Relaxed structures from a DFT study of these cases:
- a regular Si-Si bond with added H near the interface of nitrided SiO2 on Si(001)
- a regular Si-Si bond near the interface of nitrided SiO2 on Si(001)

They can include metastable forms and reference structures, such as a clean host or a free molecule. Learned potentials proposed many of the starting structures, and made any amorphous part.

A periodic cell (H6N9O79Si169, net moment 1 μB), relaxed in r2SCAN:
263
Lattice="12.1738 0 0 0 12.1738 0 0.1774 0.0424 29.7856" pbc="T T T"
O 0.746 5.766 0.13
O 4.861 9.847 0.169
O 7.215 2.593 0.304
Si 10.698 11.719 0.336
Si 1.613 0.287 0.37
Si 8.765 3.047 0.556
O 1.29 3.408 0.639
Si 4.034 5.384 0.55
Si 10.769 7.879 0.598
Si 6.36 10.364 0.61
Si 5.782 1.913 0.665
Si 8.488 6.995 0.73
Si 3.416 9.278 0.724
Si 0.076 6.338 1.558
Si 9.792 1.259 1.733
Si 1.412 2.209 1.747
Si 10.942 9.875 1.811
Si 4.855 3.665 1.9
Si 8.612 4.963 1.885
Si 3.756 7.29 1.875
Si 7.347 8.644 1.903
Si 6.104 0.037 2.001
Si 2.418 10.935 1.967
Si 11.642 1.844 3.099
Si 10.559 5.441 3.09
Si 1.838 6.756 3.123
Si 8.026 0.618 3.215
Si 3.079 2.974 3.249
Si 6.737 4.325 3.196
Si 5.556 7.92 3.243
Si 9.162 9.288 3.245
Si 0.593 10.304 3.246
Si 4.239 11.644 3.297
Si 9.852 7.33 4.442
Si 0.033 0.029 4.528
Si 7.378 2.477 4.53
Si 11.054 3.65 4.521
Si 2.429 4.886 4.486
Si 6.147 6.108 4.599
Si 1.248 8.508 4.585
Si 4.895 9.763 4.568
Si 3.7 1.25 4.684
Si 8.574 11.031 4.659
Si 1.835 0.627 5.948
Si 5.573 1.863 5.945
Si 9.205 3.083 5.888
Si 0.66 4.28 5.911
Si 4.269 5.493 5.881
Si 8.024 6.726 5.867
Si 11.595 7.925 5.916
Si 3.082 9.139 5.925
Si 6.718 10.386 5.939
Si 10.425 11.618 5.957
Si 6.134 0.029 7.308
Si 9.8 1.272 7.285
Si 1.258 2.472 7.292
Si 4.913 3.691 7.27
Si 8.597 4.91 7.259
Si 12.211 6.106 7.269
Si 3.69 7.309 7.276
Si 7.372 8.541 7.251
Si 11.014 9.761 7.284
Si 2.469 10.966 7.28
Si 7.979 0.633 8.637
Si 3.093 3.071 8.641
Si 6.747 4.315 8.614
Si 10.403 5.518 8.643
Si 1.859 6.715 8.635
Si 5.537 7.928 8.615
Si 9.177 9.161 8.635
Si 0.665 10.355 8.649
Si 4.291 11.587 8.641
Si 11.613 1.875 8.656
Si 12.227 0.023 9.984
Si 3.672 1.234 9.995
Si 7.36 2.472 9.96
Si 11.021 3.709 10.004
Si 2.489 4.905 10.004
Si 6.141 6.126 10.005
Si 9.781 7.34 10.008
Si 1.264 8.533 10.014
Si 4.91 9.751 9.989
Si 8.574 10.98 10.003
Si 5.523 1.854 11.294
Si 9.182 3.103 11.321
Si 6.734 10.37 11.349
Si 10.417 11.581 11.344
Si 1.854 0.619 11.377
Si 0.678 4.283 11.374
Si 4.3 5.561 11.372
Si 7.96 6.722 11.379
Si 11.604 7.954 11.372
Si 3.09 9.134 11.376
Si 9.831 1.276 12.631
Si 4.934 3.691 12.627
Si 6.102 0.042 12.671
Si 1.272 2.448 12.748
Si 8.571 4.881 12.735
Si 12.237 6.123 12.703
Si 7.331 8.548 12.729
Si 2.438 10.943 12.732
Si 3.708 7.368 12.815
Si 10.996 9.777 12.752
Si 7.988 0.7 13.915
Si 3.175 3.056 14.014
Si 6.697 4.275 14.049
Si 4.272 11.567 14.043
Si 11.6 1.816 14.096
Si 10.444 5.46 14.053
Si 1.831 6.732 14.132
Si 9.152 9.156 14.075
Si 5.561 7.986 14.19
Si 0.636 10.33 14.164
Si 8.504 11.082 15.285
Si 3.751 1.234 15.388
Si 7.333 2.443 15.363
Si 2.523 4.842 15.363
Si 9.791 7.272 15.364
Si 11.038 3.663 15.474
Si 6.152 6.052 15.478
Si 12.217 12.173 15.506
Si 1.187 8.509 15.593
Si 4.954 9.885 15.551
Si 5.744 1.286 16.649
Si 8.971 3.589 16.571
Si 1.853 0.911 16.737
Si 0.875 3.884 16.708
Si 4.171 5.819 16.725
Si 7.944 6.915 16.713
Si 6.614 11.218 16.699
Si 10.184 11.91 16.666
H 9.801 1.178 16.847
Si 3.189 8.887 16.806
Si 11.389 8.032 16.882
H 10.812 9.402 16.926
O 3.708 7.354 17.037
O 7.276 8.455 17.009
O 1.344 2.397 17.256
H 5.557 1.829 18.021
O 0.74 4.886 17.982
O 2.308 12.15 18.012
O 8.944 3.449 18.208
O 4.236 5.159 18.223
N 9.976 11.206 18.255
N 3.026 9.489 18.448
O 0.428 10.426 18.408
N 7.197 10.79 18.352
Si 7.061 9.075 18.507
Si 1.962 10.786 18.826
Si 8.414 6.645 19.015
O 5.582 8.716 19.02
Si 8.501 11.654 19.075
O 8.283 1.111 19.18
Si 11.215 10.516 19.243
Si 11.196 7.433 19.256
O 8.135 8.24 19.416
Si 8.376 2.699 19.529
O 7.163 5.771 19.537
Si 0.853 5.206 19.561
Si 4.088 8.732 19.609
Si 3.819 5.584 19.74
N 9.956 6.175 19.677
O 0.436 6.771 19.75
O 6.888 3.218 19.967
O 3.721 7.188 19.95
O 2.355 4.966 20.096
N 10.976 8.973 20.084
O 11.893 4.318 20.305
O 1.977 11.03 20.422
O 11.336 11.668 20.402
Si 6.548 4.696 20.567
O 8.741 11.19 20.615
Si 10.371 4.771 20.708
O 4.953 4.914 20.688
N 9.404 3.269 20.816
O 4.062 9.617 20.974
Si 10.083 11.657 21.433
Si 2.93 10.569 21.644
Si 10.736 8.98 21.815
O 7.345 4.987 21.952
O 9.851 0.878 22.123
O 10.488 5.323 22.25
Si 9.322 2.379 22.331
O 9.433 8.145 22.276
O 3.483 11.936 22.302
O 10.458 10.466 22.432
O 12.043 8.457 22.618
O 2.175 9.698 22.764
O 7.854 2.223 23.043
O 5.848 0.5 23.091
O 10.386 2.997 23.364
Si 7.044 5.636 23.4
Si 10.991 4.479 23.543
O 5.447 5.51 23.477
Si 4.308 0.315 23.562
O 0.425 4.433 23.609
O 7.417 7.204 23.561
Si 0.961 9.101 23.628
Si 8.734 8.143 23.748
Si 6.989 1.218 23.996
O 2.896 5.236 24.009
O 3.855 1.77 24.153
O 8.39 9.633 24.314
O 7.791 4.77 24.549
O 7.922 0.061 24.58
Si 4.37 5.423 24.646
O 1.448 7.912 24.607
O 0.383 10.276 24.565
Si 1.572 4.634 24.718
H 9.638 7.504 24.698
O 4.149 11.395 24.746
O 10.376 5.034 24.927
O 10.293 11.435 25.085
O 6.185 1.951 25.241
Si 8.738 10.981 25.159
Si 4.627 2.452 25.439
O 1.877 3.286 25.549
O 4.658 4.075 25.5
O 4.515 6.783 25.509
Si 8.977 4.632 25.65
Si 11.67 10.913 25.741
O 1.093 5.645 25.862
O 5.357 9.385 25.891
Si 0.901 7.219 25.964
Si 4.353 10.646 26.147
O 11.503 7.441 26.224
O 9.052 3.131 26.253
Si 5.263 7.859 26.466
O 0.358 12.054 26.489
O 2.973 9.994 26.714
O 8.37 10.752 26.714
O 6.743 7.356 26.795
N 3.769 2.035 26.897
O 8.715 5.642 26.864
O 11.268 9.878 26.908
Si 2.288 2.927 27.076
O 1.698 7.763 27.245
O 9.218 8.191 27.257
Si 10.816 8.4 27.322
O 4.85 11.738 27.255
O 10.795 1.481 27.478
Si 8.148 7.005 27.489
Si 9.392 2.259 27.585
O 1.15 2.021 27.74
Si 2.865 8.732 27.738
Si 12.243 0.841 27.763
H 7.264 1.338 27.782
O 4.298 7.955 27.769
N 8.23 1.042 27.852
Si 4.207 0.84 28.048
O 2.341 4.242 28.048
Si 8.442 11.543 28.125
O 9.537 3.308 28.831
O 11.349 8.087 28.801
O 9.862 11.323 28.901
O 2.945 0.408 28.972
O 5.345 1.477 29.008
O 7.292 10.849 29.027
O 7.928 6.795 29.062
H 5.119 5.626 29.176
O 2.556 9.187 29.243
N 0.211 0.103 29.346
Si 2.093 4.699 29.603

A periodic cell (H6N9O79Si169, net moment 1 μB), relaxed in r2SCAN:
263
Lattice="12.1738 0 0 0 12.1738 0 0.1774 0.0424 29.7856" pbc="T T T"
O 0.746 5.77 0.13
O 4.861 9.849 0.169
O 7.212 2.596 0.306
Si 10.695 11.724 0.337
Si 1.612 0.29 0.37
Si 8.761 3.052 0.558
O 1.293 3.412 0.638
Si 4.034 5.386 0.55
Si 10.768 7.882 0.598
Si 6.359 10.367 0.611
Si 5.78 1.915 0.665
Si 8.487 6.999 0.731
Si 3.416 9.28 0.725
Si 0.075 6.341 1.558
Si 9.79 1.263 1.734
Si 1.412 2.212 1.746
Si 10.941 9.878 1.81
Si 4.854 3.667 1.9
Si 8.61 4.968 1.887
Si 3.757 7.292 1.875
Si 7.347 8.648 1.905
Si 6.102 0.04 2.002
Si 2.417 10.938 1.967
Si 11.642 1.846 3.098
Si 10.56 5.443 3.089
Si 1.838 6.759 3.122
Si 8.025 0.62 3.216
Si 3.079 2.975 3.249
Si 6.736 4.327 3.196
Si 5.556 7.922 3.243
Si 9.163 9.29 3.247
Si 0.593 10.307 3.246
Si 4.238 11.645 3.297
Si 9.856 7.332 4.443
Si 0.033 0.032 4.528
Si 7.377 2.479 4.531
Si 11.055 3.652 4.521
Si 2.429 4.888 4.484
Si 6.147 6.109 4.599
Si 1.249 8.51 4.584
Si 4.895 9.764 4.568
Si 3.699 1.249 4.684
Si 8.575 11.033 4.66
Si 1.834 0.628 5.949
Si 5.572 1.862 5.943
Si 9.207 3.083 5.886
Si 0.662 4.281 5.911
Si 4.268 5.494 5.879
Si 8.027 6.726 5.865
Si 11.599 7.924 5.917
Si 3.083 9.141 5.925
Si 6.719 10.386 5.939
Si 10.427 11.62 5.958
Si 7.376 8.54 7.249
Si 6.136 0.029 7.307
Si 9.802 1.274 7.286
Si 1.26 2.473 7.293
Si 4.91 3.69 7.267
Si 8.6 4.91 7.257
Si 0.043 6.105 7.272
Si 3.689 7.309 7.273
Si 11.018 9.761 7.284
Si 2.469 10.967 7.281
Si 7.981 0.632 8.636
Si 3.093 3.074 8.645
Si 6.747 4.309 8.606
Si 10.407 5.519 8.641
Si 1.865 6.712 8.642
Si 5.538 7.923 8.607
Si 9.181 9.159 8.633
Si 4.293 11.591 8.64
Si 11.615 1.877 8.656
Si 0.668 10.351 8.652
Si 0.059 0.024 9.981
Si 3.679 1.24 9.999
Si 7.361 2.472 9.957
Si 11.026 3.712 10.004
Si 2.495 4.905 10.018
Si 6.138 6.116 9.993
Si 9.786 7.339 10.007
Si 1.264 8.527 10.02
Si 4.91 9.747 9.976
Si 8.579 10.978 10
Si 5.531 1.854 11.303
Si 9.184 3.103 11.314
Si 6.733 10.357 11.333
Si 10.424 11.582 11.339
Si 1.859 0.62 11.375
Si 0.676 4.292 11.383
Si 4.318 5.547 11.385
Si 7.957 6.706 11.359
Si 11.602 7.95 11.384
Si 3.099 9.128 11.37
Si 9.842 1.282 12.622
Si 6.106 0.023 12.658
Si 1.282 2.453 12.742
Si 4.963 3.684 12.662
Si 8.577 4.883 12.727
Si 12.227 6.123 12.732
Si 7.318 8.523 12.701
Si 2.444 10.938 12.72
Si 3.714 7.361 12.812
Si 10.998 9.784 12.753
Si 7.989 0.703 13.886
Si 3.178 3.062 14.02
Si 9.12 9.165 14.036
Si 4.273 11.565 14.034
Si 11.601 1.86 14.086
Si 6.74 4.281 14.083
Si 10.411 5.488 14.08
Si 1.837 6.745 14.135
Si 5.564 7.981 14.189
Si 0.643 10.36 14.157
Si 8.446 11.075 15.251
Si 3.739 1.228 15.38
Si 7.362 2.416 15.357
Si 2.529 4.854 15.368
Si 9.792 7.328 15.379
Si 12.185 0.042 15.484
Si 11.046 3.7 15.483
Si 6.163 6.059 15.499
Si 4.947 9.884 15.547
Si 1.187 8.525 15.596
H 10.891 9.72 16.38
Si 10.362 11.14 16.544
Si 5.737 1.29 16.628
Si 1.836 0.899 16.723
Si 9.264 2.771 16.672
Si 0.891 3.886 16.716
Si 4.175 5.817 16.739
Si 7.942 6.976 16.726
Si 6.59 11.226 16.697
Si 3.19 8.884 16.807
Si 11.515 7.722 16.869
H 9.794 1.408 16.972
O 3.723 7.357 17.044
O 7.266 8.495 17.018
O 1.352 2.389 17.244
H 5.563 1.84 18
O 0.798 4.842 18.024
O 2.281 12.132 17.995
O 8.882 3.466 18.139
O 4.222 5.159 18.238
N 9.99 11.135 18.246
N 7.201 10.817 18.341
N 3.027 9.486 18.45
O 0.418 10.386 18.414
Si 7.063 9.107 18.524
Si 1.952 10.772 18.82
Si 8.418 6.665 19.02
O 5.587 8.746 19.039
Si 8.528 11.669 19.035
O 8.323 1.128 19.153
Si 11.209 7.435 19.262
Si 11.224 10.491 19.278
O 8.138 8.261 19.422
Si 8.378 2.726 19.5
O 7.172 5.786 19.544
Si 0.87 5.204 19.59
Si 4.09 8.742 19.617
N 9.96 6.19 19.678
Si 3.825 5.591 19.759
O 0.448 6.772 19.762
O 6.891 3.228 19.962
O 3.736 7.196 19.957
O 2.367 4.98 20.148
N 10.989 8.959 20.116
O 11.896 4.329 20.327
O 1.966 11.033 20.413
O 11.335 11.674 20.399
Si 6.558 4.705 20.569
O 8.748 11.211 20.584
Si 10.372 4.788 20.709
O 4.965 4.923 20.697
N 9.402 3.29 20.794
O 4.052 9.627 20.981
Si 10.075 11.669 21.425
Si 2.914 10.577 21.643
Si 10.721 8.979 21.839
O 7.352 4.994 21.957
O 9.848 0.894 22.105
Si 9.31 2.393 22.311
O 10.478 5.34 22.252
O 9.413 8.15 22.29
O 3.464 11.944 22.303
O 10.439 10.476 22.428
O 12.017 8.457 22.659
O 2.151 9.703 22.755
O 7.84 2.227 23.021
O 5.837 0.499 23.088
O 10.366 3.011 23.351
Si 7.036 5.639 23.404
Si 10.981 4.488 23.541
O 5.439 5.504 23.474
Si 4.297 0.317 23.561
O 0.415 4.434 23.609
O 7.396 7.21 23.571
Si 0.954 9.109 23.642
Si 8.712 8.148 23.761
Si 6.982 1.225 23.983
O 2.887 5.242 24.011
O 3.847 1.773 24.153
O 8.376 9.643 24.319
O 7.922 0.074 24.57
O 7.784 4.776 24.554
Si 4.362 5.426 24.645
O 1.457 7.925 24.618
O 0.385 10.289 24.576
Si 1.562 4.638 24.717
H 9.612 7.508 24.713
O 4.138 11.396 24.744
O 10.37 5.04 24.927
O 10.288 11.44 25.085
O 6.181 1.959 25.231
Si 8.731 10.993 25.158
Si 4.622 2.456 25.436
O 1.869 3.291 25.549
O 4.649 4.078 25.5
O 4.515 6.786 25.506
Si 8.972 4.639 25.653
Si 11.665 10.924 25.747
O 1.079 5.651 25.858
O 5.351 9.389 25.887
Si 0.899 7.225 25.968
Si 4.346 10.648 26.145
O 11.501 7.457 26.221
O 9.048 3.139 26.256
Si 5.261 7.863 26.463
O 0.352 12.066 26.491
O 2.968 9.994 26.716
O 8.362 10.765 26.713
O 6.742 7.364 26.793
N 3.765 2.039 26.896
O 8.714 5.651 26.866
O 11.264 9.89 26.917
Si 2.285 2.933 27.076
O 1.698 7.759 27.253
O 9.215 8.201 27.26
Si 10.813 8.41 27.324
O 4.845 11.741 27.251
O 10.791 1.491 27.483
Si 8.146 7.013 27.49
Si 9.388 2.268 27.588
O 1.148 2.03 27.745
Si 2.864 8.731 27.739
Si 12.239 0.851 27.768
H 7.26 1.347 27.791
O 4.298 7.957 27.767
N 8.226 1.05 27.856
Si 4.204 0.843 28.047
O 2.341 4.25 28.046
Si 8.438 11.552 28.127
O 9.532 3.318 28.834
O 11.348 8.089 28.801
O 9.858 11.33 28.901
O 2.942 0.411 28.971
O 5.343 1.479 29.007
O 7.29 10.855 29.028
O 7.925 6.802 29.063
H 5.119 5.626 29.174
O 2.557 9.188 29.245
N 0.208 0.109 29.348
Si 2.093 4.704 29.602

A periodic cell (H6N9O79Si169, net moment 1 μB), relaxed in r2SCAN:
263
Lattice="12.1738 0 0 0 12.1738 0 0.1774 0.0424 29.7856" pbc="T T T"
O 0.747 5.768 0.131
O 4.863 9.849 0.17
O 7.213 2.595 0.303
Si 10.697 11.723 0.337
Si 1.613 0.289 0.37
Si 4.035 5.387 0.55
Si 8.762 3.051 0.555
O 1.293 3.409 0.636
Si 10.77 7.881 0.597
Si 6.36 10.367 0.613
Si 5.781 1.915 0.664
Si 8.489 6.998 0.729
Si 3.418 9.28 0.725
Si 0.076 6.34 1.558
Si 9.791 1.263 1.732
Si 1.413 2.212 1.746
Si 10.942 9.877 1.809
Si 4.854 3.667 1.898
Si 8.612 4.967 1.884
Si 3.757 7.292 1.876
Si 7.348 8.647 1.904
Si 6.103 0.04 2.002
Si 2.417 10.937 1.966
Si 11.642 1.848 3.097
Si 10.559 5.444 3.09
Si 1.838 6.76 3.122
Si 8.026 0.622 3.214
Si 3.079 2.978 3.248
Si 6.737 4.329 3.194
Si 5.556 7.923 3.243
Si 9.164 9.29 3.245
Si 0.593 10.307 3.245
Si 4.238 11.647 3.296
Si 9.854 7.333 4.442
Si 0.033 0.033 4.526
Si 7.378 2.481 4.529
Si 11.055 3.653 4.52
Si 2.429 4.89 4.484
Si 6.147 6.111 4.599
Si 1.249 8.512 4.584
Si 4.895 9.767 4.567
Si 3.699 1.253 4.682
Si 8.575 11.035 4.657
Si 1.834 0.632 5.947
Si 5.572 1.866 5.941
Si 9.206 3.087 5.886
Si 0.661 4.284 5.91
Si 4.268 5.498 5.88
Si 8.025 6.729 5.865
Si 11.597 7.928 5.915
Si 3.082 9.144 5.924
Si 6.719 10.389 5.937
Si 10.425 11.623 5.956
Si 7.374 8.544 7.248
Si 6.136 0.034 7.305
Si 9.801 1.277 7.284
Si 1.26 2.476 7.292
Si 4.912 3.694 7.266
Si 8.599 4.914 7.257
Si 12.214 6.11 7.269
Si 3.69 7.315 7.274
Si 11.015 9.764 7.282
Si 2.469 10.971 7.278
Si 7.98 0.638 8.635
Si 3.095 3.076 8.642
Si 6.746 4.314 8.606
Si 10.405 5.524 8.642
Si 1.861 6.72 8.637
Si 5.539 7.931 8.611
Si 9.178 9.164 8.633
Si 0.665 10.36 8.647
Si 4.292 11.595 8.637
Si 11.613 1.882 8.654
Si 12.23 0.03 9.98
Si 3.679 1.241 9.996
Si 7.361 2.477 9.958
Si 11.023 3.716 10.003
Si 2.492 4.91 10.006
Si 6.139 6.123 9.994
Si 9.782 7.344 10.008
Si 1.262 8.538 10.012
Si 4.911 9.758 9.981
Si 8.577 10.984 9.999
Si 5.53 1.858 11.3
Si 9.181 3.111 11.317
Si 6.735 10.373 11.342
Si 10.42 11.588 11.338
Si 1.859 0.624 11.373
Si 0.679 4.294 11.375
Si 4.308 5.559 11.373
Si 7.957 6.712 11.366
Si 11.602 7.962 11.376
Si 3.093 9.139 11.366
Si 9.837 1.287 12.621
Si 4.946 3.693 12.641
Si 6.114 0.042 12.675
Si 1.28 2.456 12.74
Si 8.575 4.886 12.739
Si 12.235 6.133 12.71
Si 7.318 8.535 12.704
Si 2.443 10.945 12.723
Si 3.708 7.372 12.804
Si 10.997 9.793 12.753
Si 7.999 0.723 13.915
Si 3.176 3.065 14.015
Si 9.124 9.171 14.039
Si 4.275 11.571 14.037
Si 11.602 1.844 14.078
Si 6.709 4.284 14.068
Si 10.439 5.489 14.065
Si 1.835 6.748 14.128
Si 5.553 7.994 14.18
Si 0.641 10.362 14.162
Si 8.442 11.08 15.262
Si 3.743 1.233 15.381
Si 7.34 2.432 15.379
Si 2.526 4.857 15.361
Si 9.791 7.325 15.371
Si 12.189 0.046 15.492
Si 11.074 3.672 15.464
Si 6.151 6.08 15.48
Si 4.941 9.888 15.55
Si 1.183 8.523 15.597
H 8.578 4.971 16.389
H 10.9 9.731 16.355
Si 10.363 11.142 16.549
Si 9.022 3.547 16.576
Si 1.844 0.901 16.727
Si 5.729 1.289 16.651
Si 0.899 3.884 16.719
Si 4.173 5.821 16.726
Si 7.939 6.965 16.718
Si 6.586 11.222 16.708
Si 3.186 8.882 16.808
Si 11.503 7.734 16.87
O 3.712 7.355 17.047
O 7.272 8.497 17.016
O 1.367 2.391 17.252
H 5.546 1.834 18.023
O 0.787 4.843 18.021
O 2.288 12.126 17.994
O 9.033 3.42 18.213
O 4.229 5.152 18.22
N 9.995 11.117 18.25
N 7.2 10.808 18.349
O 0.422 10.383 18.417
Si 7.062 9.095 18.521
N 3.027 9.478 18.453
Si 1.957 10.768 18.822
Si 8.422 6.663 19.014
O 5.586 8.737 19.034
Si 8.534 11.645 19.038
O 8.349 1.103 19.126
Si 11.212 7.422 19.265
Si 11.23 10.478 19.284
O 8.133 8.253 19.43
Si 8.426 2.686 19.517
O 7.182 5.764 19.525
Si 0.874 5.196 19.589
Si 4.09 8.728 19.616
Si 3.836 5.573 19.745
N 9.962 6.178 19.68
O 0.454 6.764 19.764
O 6.93 3.205 19.937
O 3.749 7.178 19.957
O 2.376 4.966 20.134
N 10.995 8.947 20.119
O 11.904 4.322 20.331
O 1.973 11.031 20.415
O 11.337 11.662 20.405
Si 6.575 4.677 20.548
O 8.751 11.2 20.591
Si 10.377 4.771 20.715
O 4.979 4.887 20.67
N 9.424 3.26 20.823
O 4.051 9.612 20.982
Si 10.079 11.652 21.434
Si 2.921 10.571 21.643
Si 10.731 8.963 21.843
O 7.356 4.973 21.943
O 9.854 0.87 22.13
Si 9.328 2.373 22.339
O 10.479 5.323 22.259
O 9.426 8.131 22.294
O 3.476 11.937 22.299
O 10.445 10.458 22.433
O 12.03 8.445 22.659
O 2.157 9.704 22.759
O 7.857 2.216 23.045
O 5.844 0.5 23.087
O 10.387 2.994 23.374
Si 7.041 5.623 23.388
Si 10.989 4.479 23.549
O 5.445 5.486 23.463
Si 4.303 0.315 23.559
O 0.424 4.436 23.61
O 7.397 7.196 23.552
Si 0.961 9.104 23.644
Si 8.714 8.129 23.76
Si 6.986 1.214 23.995
O 2.896 5.237 24.009
O 3.852 1.77 24.152
O 8.381 9.624 24.323
O 7.793 4.768 24.542
O 7.913 0.052 24.579
Si 4.373 5.418 24.639
O 1.469 7.923 24.621
O 0.384 10.281 24.576
Si 1.572 4.637 24.718
H 9.603 7.482 24.717
O 4.144 11.395 24.743
O 10.376 5.033 24.934
O 10.287 11.429 25.086
O 6.183 1.947 25.24
Si 8.732 10.975 25.162
Si 4.625 2.451 25.438
O 1.876 3.288 25.549
O 4.657 4.074 25.5
O 4.529 6.782 25.494
Si 8.973 4.632 25.65
Si 11.665 10.917 25.748
O 1.093 5.648 25.861
O 5.356 9.387 25.885
Si 0.906 7.222 25.969
Si 4.35 10.646 26.143
O 11.508 7.451 26.217
O 9.046 3.131 26.253
Si 5.266 7.86 26.457
O 0.352 12.061 26.491
O 2.971 9.991 26.712
O 8.366 10.75 26.718
O 6.747 7.364 26.791
N 3.767 2.035 26.896
O 8.707 5.641 26.863
O 11.267 9.883 26.918
Si 2.288 2.93 27.076
O 1.698 7.758 27.256
O 9.222 8.189 27.257
Si 10.819 8.402 27.323
O 4.847 11.738 27.251
O 10.793 1.487 27.482
Si 8.148 7.007 27.488
Si 9.388 2.261 27.585
O 1.149 2.026 27.742
Si 2.868 8.729 27.737
Si 12.24 0.848 27.767
H 7.261 1.338 27.778
O 4.3 7.951 27.76
N 8.227 1.043 27.852
Si 4.205 0.839 28.047
O 2.343 4.246 28.047
Si 8.44 11.545 28.127
O 9.531 3.313 28.83
O 11.352 8.082 28.8
O 9.861 11.328 28.902
O 2.943 0.408 28.97
O 5.343 1.476 29.007
O 7.291 10.852 29.03
O 7.927 6.798 29.061
H 5.121 5.63 29.176
O 2.563 9.187 29.242
N 0.21 0.108 29.347
Si 2.094 4.702 29.602
